Relaxed structures: Au4Al with Pt on 8 of 16 Au sites and Ga on 1 of 4 Al sites

The cell and atoms relaxed within their starting symmetry. The learned potential PET-MAD chose the sites of any additives.

The crystal (Al3Au8GaPt8), relaxed in r2SCAN:
20
Lattice="6.8937 0.0005 -0.1367 0.0003 6.8681 -0.001 -0.136 -0.0007 6.8158" pbc="T T T"
Pt 6.039 4.77 0.139
Pt 0.604 0.475 0.378
Al 5.763 2.173 1.123
Pt 1.331 3.22 1.104
Au 3.116 1.165 1.55
Au 3.71 4.594 1.747
Al 1.077 5.616 2.151
Pt 5.496 6.647 2.161
Pt 6.235 3.922 2.887
Pt 0.763 1.334 3.121
Au 4.611 1.79 3.836
Pt 2.908 6.35 3.788
Au 2.2 3.58 3.875
Au 6.786 6.138 4.613
Al 4.593 4.674 4.666
Au 6.769 2.722 5.34
Ga 2.093 1.265 5.409
Au 4.485 0.132 6.207
Au 2.093 5.196 6.237
Pt 3.801 2.917 6.31
